Relaxed surfaces of GeZrO4 (I41/a)

Miller indices refer to the conventional cell with roughly a = 4.9 Å, c = 10.6 Å. A slab's termination, or an adsorbate's site, needn't be the most stable one. Unless it was free, the lattice is the bulk crystal's, which may come from another functional.

A (001) slab (4 Ge, 16 O and 4 Zr atoms), relaxed in r2SCAN+rVV10:
24
Lattice="4.8641 0 0 0 4.8641 0 0 0 24.6498" pbc="T T F"
O 3.667 1.041 7.474
O 1.197 3.823 7.474
Ge 2.432 0 8.207
Zr 0 2.432 8.426
O 1.545 1.24 9.148
O 3.319 3.624 9.148
O 4.02 1.323 10.179
O 0.844 3.541 10.179
Ge 0 0 10.994
Zr 2.432 2.432 10.999
O 1.306 0.84 11.845
O 3.558 4.024 11.845
O 3.558 1.592 12.804
O 1.306 3.272 12.804
Zr 2.432 0 13.651
Ge 0 2.432 13.656
O 0.844 1.109 14.471
O 4.02 3.755 14.471
O 3.319 1.192 15.502
O 1.545 3.672 15.502
Zr 0 0 16.224
Ge 2.432 2.432 16.443
O 1.197 1.391 17.176
O 3.667 3.473 17.176

A (114) slab (10 Ge, 40 O and 10 Zr atoms), relaxed in r2SCAN+rVV10:
60
Lattice="6.8788 0 0 3.4394 8.671 0 0 0 25.5381" pbc="T T F"
O 8.34 8.489 7.233
O 4.616 8.368 7.343
O 2.686 2.114 7.643
Ge 6.473 0.169 7.931
O 6.518 2.031 8.021
Zr 3.055 0.226 8.077
Ge 5.284 2.787 9.183
Zr 1.793 2.983 9.167
O 5.419 5.788 9.216
O 3.822 3.817 9.335
O 8.475 5.201 9.416
O 4.54 1.245 9.523
O 9.882 7.94 9.524
O 1.848 0.952 9.691
O 7.117 7.677 9.906
O 6.691 3.389 10.064
Ge 6.946 5.928 10.077
Zr 3.587 5.962 10.093
Zr 5.11 0.161 11.182
Ge 1.692 0.245 11.286
O 2.006 3.021 11.356
O 4.758 7.207 11.457
O 8.903 6.789 11.637
O 7.054 1.041 11.711
O 6.632 5.314 11.746
O 4.972 2.44 11.767
O 3.818 4.947 11.95
O 3.223 0.541 12.104
Ge 3.497 3.237 12.297
Zr 6.88 3.239 12.261
Ge 8.541 6.162 13.241
Zr 5.158 6.16 13.277
O 5.376 0.187 13.434
O 8.22 4.452 13.588
O 5.406 4.086 13.792
O 7.066 6.959 13.771
O 4.984 8.358 13.827
O 3.135 2.61 13.901
O 7.28 2.193 14.081
O 3.153 6.378 14.182
Ge 6.907 0.483 14.252
Zr 3.488 0.567 14.356
Zr 1.572 3.437 15.445
Ge 5.092 3.472 15.461
O 5.347 6.011 15.474
O 4.921 1.722 15.632
O 10.19 8.447 15.847
O 2.156 1.459 16.015
O 7.498 8.154 16.015
O 3.563 4.198 16.122
O 8.216 5.582 16.203
O 6.619 3.612 16.322
Zr 3.366 6.416 16.371
Ge 6.754 6.613 16.355
Zr 5.543 0.502 17.461
O 5.519 7.368 17.517
Ge 2.125 0.559 17.607
O 9.352 7.285 17.895
O 0.543 1.032 18.195
O 3.698 0.911 18.306

A (001) slab (6 Ge, 24 O and 6 Zr atoms), relaxed in r2SCAN+rVV10 with the first 16 atoms held:
36
Lattice="4.8641 0 0 0 4.8641 0 0 0 29.9289" pbc="T T F"
O 1.296 0.837 11.871
O 3.568 4.027 11.871
O 3.568 1.595 12.779
O 1.296 3.269 12.779
Zr 2.432 0 13.645
Ge 0 2.432 13.645
O 0.837 1.136 14.51
O 4.027 3.728 14.51
O 3.269 1.136 15.419
O 1.595 3.728 15.419
Zr 0 0 16.284
Ge 2.432 2.432 16.284
O 1.136 1.595 17.15
O 3.728 3.269 17.15
O 3.728 0.837 18.058
O 1.136 4.027 18.058
O 3.666 1.04 7.483
O 1.198 3.824 7.483
Ge 2.432 0 8.219
Zr 0 2.432 8.435
O 1.548 1.242 9.162
O 3.317 3.622 9.162
O 4.021 1.318 10.181
O 0.843 3.546 10.181
Ge 0 0 11.004
Zr 2.432 2.432 11.006
Ge 2.432 0 18.925
Zr 0 2.432 18.923
O 1.589 1.318 19.748
O 3.275 3.546 19.748
O 3.98 1.242 20.767
O 0.885 3.622 20.767
Zr 2.432 2.432 21.494
Ge 0 0 21.71
O 1.234 1.04 22.446
O 3.63 3.824 22.446
